Relaxed crystal structures

Cu6CrO8 (C2/m), relaxed in r2SCAN+U:
{"group": "C2/m", "cell": {"a": 10.575, "b": 5.653, "c": 5.993, "beta": 122.04}, "sites": [["Cu", "2a", 0, 0, 0], ["Cu", "2d", 0, 0.5, 0.5], ["Cu", "4e", 0.25, 0.25, 0], ["Cu", "4f", 0.25, 0.25, 0.5], ["Cr", "2b", 0, 0.5, 0], ["O", "4i", 0.2811, 0, 0.7483], ["O", "4i", 0.2856, 0, 0.3162], ["O", "8j", 0.0362, 0.2496, 0.8169]]}
